Relaxed crystal structures

Cs2TeS2 (Imm2), relaxed in r2SCAN:
{"group": "Imm2", "cell": {"a": 10.523, "b": 7.8, "c": 4.505}, "sites": [["Cs", "4c", 0.3057, 0, 0.42], ["Te", "2a", 0, 0, 0.0324], ["S", "4d", 0, 0.2412, 0.3759]]}

Cs2Pb2Te3 (R32), relaxed in r2SCAN:
{"group": "R32", "cell": {"a": 8.848, "c": 17.597}, "sites": [["Cs", "3a", 0, 0, 0], ["Cs", "3b", 0, 0, 0.5], ["Pb", "6c", 0, 0, 0.2556], ["Te", "9d", 0.4223, 0, 0]]}

Cs4TeS5 (Cm), relaxed in r2SCAN+rVV10:
{"group": "Cm", "cell": {"a": 11.175, "b": 7.671, "c": 8.075, "beta": 90.7}, "sites": [["Cs", "2a", 0.071, 0, 0], ["Cs", "2a", 0.9295, 0, 0.4925], ["Cs", "2a", 0.4031, 0, 0.1955], ["Cs", "2a", 0.6071, 0, 0.7214], ["Te", "2a", 0.2855, 0, 0.6498], ["S", "4b", 0.3401, 0.2376, 0.8303], ["S", "2a", 0.7096, 0, 0.1937], ["S", "4b", 0.6672, 0.2204, 0.3337]]}
